Relaxed structures from a DFT study of these cases:
- MoOCl4 adsorbed on a full inhibitor layer of trimethoxy(propyl)silane (bound by Si(nPr)(OMe)3 + H* → SiC5H13O2* + CH4O; 2.8 per nm²) on amorphous SiO2 with 4.1 OH per nm²
- the reaction O-[C5H13O2Si]* + MoOCl4 → O-MoOCl3* + [C5H13O2Si]Cl at a full inhibitor layer of trimethoxy(propyl)silane (bound by Si(nPr)(OMe)3 + H* → SiC5H13O2* + CH4O; 2.8 per nm²) on amorphous SiO2 with 4.1 OH per nm²
- the reaction O-H* + MoOCl4 → O-MoOCl3* + HCl at a full inhibitor layer of trimethoxy(propyl)silane (bound by Si(nPr)(OMe)3 + H* → SiC5H13O2* + CH4O; 2.8 per nm²) on amorphous SiO2 with 4.1 OH per nm²
- MoOCl4 adsorbed on a full inhibitor layer of trimethoxy(propyl)silane (bound by Si(nPr)(OMe)3 + H* → SiC5H13O2* + CH4O; 2.8 per nm²), less one molecule per cell, on amorphous SiO2 with 4.1 OH per nm²
- the reaction O-H* + MoOCl4 → O-MoOCl3* + HCl at a full inhibitor layer of trimethoxy(propyl)silane (bound by Si(nPr)(OMe)3 + H* → SiC5H13O2* + CH4O; 2.8 per nm²), less one molecule per cell, on amorphous SiO2 with 4.1 OH per nm²
- the reaction O-[C5H13O2Si]* + MoOCl4 → O-MoCl4(O[C5H13O2Si])* at a full inhibitor layer of trimethoxy(propyl)silane (bound by Si(nPr)(OMe)3 + H* → SiC5H13O2* + CH4O; 2.8 per nm²), less one molecule per cell, on amorphous SiO2 with 4.1 OH per nm²

They can include metastable forms and reference structures, such as a clean host or a free molecule. Learned potentials proposed many of the starting structures, and made any amorphous part.

A slab (C15Cl4H48MoO67Si32), relaxed in r2SCAN+rVV10 with the first 34 atoms held:
167
Lattice="12.0481 0 0 -0.1842 12.0409 0 0 0 30" pbc="T T F"
H 6.495 8.504 6
H 1.397 2.37 6.221
H 5.891 4.253 6.189
H 11.44 11.547 6.236
O 0.269 11.591 6.618
O 0.771 2.226 6.933
O 8.161 3.645 7.092
H 10.633 4.226 7.212
Si 6.606 3.958 7.436
Si 6.571 8.685 7.449
Si 0.771 0.764 7.654
O 7.192 10.182 7.744
H 2.94 4.14 7.884
Si 9.444 3.98 8.027
O 5.941 2.668 8.148
O 7.549 7.546 8.092
O 5.076 8.57 8.086
O 2.237 0.405 8.21
O 6.488 5.182 8.481
O 9.145 0.083 8.704
O 11.695 0.874 8.784
O 9.067 5.368 8.81
O 3.884 10.753 8.875
O 9.703 2.679 8.951
Si 7.654 6.183 8.968
Si 7.948 10.878 9.001
Si 3.326 0.06 9.346
Si 10.2 1.178 9.301
Si 4.285 9.267 9.312
O 8.806 9.659 9.647
O 2.968 8.441 9.835
O 6.863 11.426 10.101
O 5.329 9.28 10.562
O 2.308 11.819 10.685
Si 3.006 4.306 9.33
O 3.035 5.901 9.478
O 4.473 1.158 9.66
Si 5.359 2.513 9.662
O 4.361 3.731 9.991
O 1.771 3.642 10.149
O 7.317 6.463 10.52
Si 2.858 7.03 10.587
O 6.531 2.633 10.782
O 10.354 1.108 10.903
Si 9.194 9.474 11.212
O 1.415 6.793 11.297
O 10.68 10.026 11.435
O 11.728 3.282 11.604
O 4.125 7.055 11.612
Si 1.294 3.34 11.669
O 9.026 7.962 11.74
Si 7.114 11.487 11.719
O 9.039 3.172 11.769
Si 10.446 2.356 11.945
Si 4.993 8.408 11.927
O 7.959 0.869 12.023
Si 7.602 2.44 11.984
Si 7.689 7.067 11.967
Si 1.986 0.327 12.106
O 8.171 10.347 12.099
O 1.988 1.957 12.188
O 0.288 11.892 12.296
O 6.422 7.942 12.524
O 1.717 4.585 12.659
Si 11.432 10.638 12.722
Si 1.186 6.125 12.761
O 5.907 11.327 12.795
O 4.034 9.295 12.882
O 8.018 5.908 13.027
O 0.343 9.414 13.179
O 2.71 11.648 13.235
O 10.718 1.785 13.425
O 11.721 6.116 13.367
O 7.056 2.78 13.471
O 1.927 7.196 13.751
O 10.374 11.216 13.814
Si 3.348 10.33 13.925
Si 1.141 8.544 14.281
Si 5.908 11.352 14.444
Si 10.242 0.645 14.47
O 9.393 4.201 14.482
Si 8.602 5.616 14.506
O 8.695 0.976 14.781
Si 7.368 1.925 14.841
H 0.676 2.273 14.754
O 2.286 9.515 14.843
H 2.332 1.632 14.93
Si 11.278 6.611 14.863
O 9.688 6.785 14.889
O 6.192 0.818 14.984
H 4.492 7.216 14.951
O 4.461 10.838 14.953
O 6.98 10.326 15.077
H 9.727 3.893 15.341
O -0.008 7.986 15.277
C 1.561 2.255 15.394
H 9.703 9.433 15.37
H 1.94 3.275 15.476
O 7.435 5.562 15.623
H 6.999 6.42 15.846
O 11.037 0.743 15.855
O 11.836 5.541 15.989
C 4.774 7.548 15.952
O 6.166 7.88 15.96
O 7.337 2.86 16.141
H 7.262 3.827 16.056
H 4.158 8.402 16.231
Si 6.846 9.326 16.383
C 9.515 9.596 16.428
H 9.421 10.669 16.61
O 1.251 1.779 16.698
H 3.607 2.534 16.706
H 4.596 6.739 16.666
O 0.628 11.154 16.699
O 8.338 8.905 16.836
Si 0.157 0.594 16.976
H 10.354 9.209 17.003
H 2.143 9.85 17.136
H 4.663 3.844 17.207
Cl 10.404 3.529 17.424
H 5.612 1.527 17.524
H 4.838 10.167 17.533
C 4.06 3.006 17.575
C 1.607 10.666 17.614
H 9.076 0.573 17.658
H 6.21 11.218 17.733
Mo 11.935 5.259 17.827
C 5.912 10.162 17.752
O 1.388 4.241 17.873
H 2.328 11.446 17.884
Cl 1.269 7.107 18.148
Cl 10.172 6.722 18.192
C 4.972 1.982 18.282
H 1.129 10.287 18.522
H 6.256 7.458 18.641
C 9.142 0.448 18.742
H 4.354 1.179 18.699
Si 2.76 3.65 18.714
C 11.683 0.698 18.751
H 10.388 10.87 18.778
H 11.53 1.739 19.044
H 6.498 3.359 18.951
H 4.632 8.038 19.025
C 6.165 9.573 19.148
H 8.124 11.861 19.063
H 9.005 1.438 19.182
C 10.291 11.887 19.171
H 0.525 0.38 19.307
C 5.69 8.132 19.29
C 5.847 2.588 19.369
H 7.235 9.622 19.374
O 3.398 4.916 19.497
O 2.161 2.492 19.671
H 6.484 1.829 19.827
H 5.662 10.198 19.894
Cl 11.694 4.744 20.109
H 5.256 3.054 20.163
H 5.814 7.776 20.314
H 10.293 11.785 20.261
H 3.525 6.597 20.639
C 3.052 5.618 20.682
H 1.972 5.75 20.773
C 2.187 2.363 21.082
H 1.798 1.375 21.331
H 3.207 2.445 21.467
H 1.556 3.118 21.555
H 3.425 5.079 21.556

A slab (C15Cl4H48MoO67Si32), relaxed in r2SCAN+rVV10 with the first 34 atoms held:
167
Lattice="12.0481 0 0 -0.1842 12.0409 0 0 0 30" pbc="T T F"
H 6.495 8.504 6
H 1.397 2.37 6.221
H 5.891 4.253 6.189
H 11.44 11.547 6.236
O 0.269 11.591 6.618
O 0.771 2.226 6.933
O 8.161 3.645 7.092
H 10.633 4.226 7.212
Si 6.606 3.958 7.436
Si 6.571 8.685 7.449
Si 0.771 0.764 7.654
O 7.192 10.182 7.744
H 2.94 4.14 7.884
Si 9.444 3.98 8.027
O 5.941 2.668 8.148
O 7.549 7.546 8.092
O 5.076 8.57 8.086
O 2.237 0.405 8.21
O 6.488 5.182 8.481
O 9.145 0.083 8.704
O 11.695 0.874 8.784
O 9.067 5.368 8.81
O 3.884 10.753 8.875
O 9.703 2.679 8.951
Si 7.654 6.183 8.968
Si 7.948 10.878 9.001
Si 3.326 0.06 9.346
Si 10.2 1.178 9.301
Si 4.285 9.267 9.312
O 8.806 9.659 9.647
O 2.968 8.441 9.835
O 6.863 11.426 10.101
O 5.329 9.28 10.562
O 2.308 11.819 10.685
Si 3.008 4.306 9.331
O 3.031 5.901 9.478
O 4.472 1.16 9.66
Si 5.36 2.514 9.662
O 4.366 3.734 9.991
O 1.777 3.639 10.151
O 7.313 6.464 10.519
Si 2.856 7.03 10.588
O 6.535 2.632 10.779
O 10.35 1.106 10.904
Si 9.192 9.474 11.214
O 1.413 6.795 11.3
O 10.674 10.029 11.447
O 11.729 3.281 11.59
O 4.124 7.054 11.612
Si 1.295 3.339 11.67
O 9.021 7.961 11.741
Si 7.112 11.485 11.718
O 9.042 3.169 11.771
Si 10.451 2.357 11.945
Si 4.989 8.409 11.927
O 7.949 0.868 12.035
Si 7.602 2.441 11.985
Si 7.683 7.066 11.966
Si 1.985 0.325 12.105
O 8.17 10.347 12.1
O 1.988 1.956 12.192
O 0.286 11.892 12.294
O 6.418 7.943 12.526
O 1.711 4.585 12.66
Si 11.426 10.645 12.732
Si 1.18 6.126 12.763
O 5.898 11.31 12.783
O 4.026 9.289 12.884
O 8.006 5.902 13.023
O 0.331 9.417 13.193
O 2.705 11.64 13.232
O 10.737 1.797 13.427
O 11.714 6.114 13.367
O 7.056 2.793 13.468
O 1.918 7.197 13.754
O 10.379 11.235 13.83
Si 3.34 10.325 13.927
Si 1.132 8.543 14.289
Si 5.904 11.343 14.431
Si 10.254 0.669 14.481
O 9.379 4.204 14.493
Si 8.586 5.619 14.505
H 1.119 1.482 14.675
O 8.707 1.005 14.79
Si 7.366 1.933 14.836
O 2.279 9.515 14.85
Si 11.258 6.608 14.86
O 9.669 6.796 14.874
H 4.493 7.341 14.89
O 4.457 10.84 14.948
O 6.201 0.812 14.952
O 6.972 10.318 15.072
H 2.784 1.547 15.29
H 1.769 3.016 15.252
O -0.018 7.976 15.281
C 1.772 1.936 15.424
H 9.708 3.9 15.355
H 9.672 9.432 15.373
O 7.422 5.566 15.624
O 11.047 0.779 15.867
H 6.99 6.425 15.854
C 4.771 7.557 15.923
O 11.775 5.526 15.993
O 6.163 7.879 15.985
O 7.294 2.857 16.143
H 7.229 3.825 16.061
H 4.154 8.376 16.295
Si 6.83 9.336 16.391
C 9.499 9.61 16.432
H 4.587 6.673 16.536
H 3.606 3.251 16.559
H 9.418 10.686 16.601
O 1.316 1.673 16.746
O 0.525 11.087 16.728
O 8.321 8.938 16.867
Si 0.14 0.562 17.006
H 5.185 1.495 17.019
H 10.343 9.222 17
H 2.016 9.752 17.165
Cl 10.323 3.545 17.479
H 4.806 10.216 17.491
C 3.994 3.202 17.577
H 4.786 3.956 17.64
H 9.049 0.575 17.666
C 5.874 10.185 17.737
C 1.459 10.544 17.659
H 6.198 11.234 17.718
Mo 11.87 5.261 17.837
C 4.582 1.811 17.871
O 1.301 4.225 17.919
H 3.769 1.087 17.971
H 2.17 11.304 18.007
Cl 1.245 7.094 18.086
Cl 10.137 6.755 18.202
H 0.936 10.121 18.522
H 6.037 7.479 18.647
C 9.103 0.434 18.748
C 11.647 0.692 18.772
Si 2.676 3.674 18.779
H 10.354 10.864 18.792
H 6.309 2.469 18.992
H 8.089 11.831 19.049
H 11.493 1.735 19.056
C 5.445 1.813 19.125
H 4.456 8.153 19.052
C 6.08 9.599 19.141
H 8.947 1.415 19.203
C 10.253 11.881 19.185
H 0.483 0.375 19.338
C 5.521 8.189 19.298
H 5.818 0.814 19.358
H 7.148 9.59 19.379
O 2.126 2.426 19.647
O 3.246 4.899 19.668
H 5.605 10.259 19.875
H 4.889 2.167 20
Cl 11.668 4.822 20.145
H 5.639 7.834 20.323
H 10.248 11.778 20.275
H 2.102 6.378 20.55
C 2.82 5.603 20.824
C 2.073 2.217 21.045
H 2.074 1.141 21.225
H 3.701 6.072 21.264
H 1.159 2.647 21.46
H 2.941 2.653 21.549
H 2.359 4.938 21.555
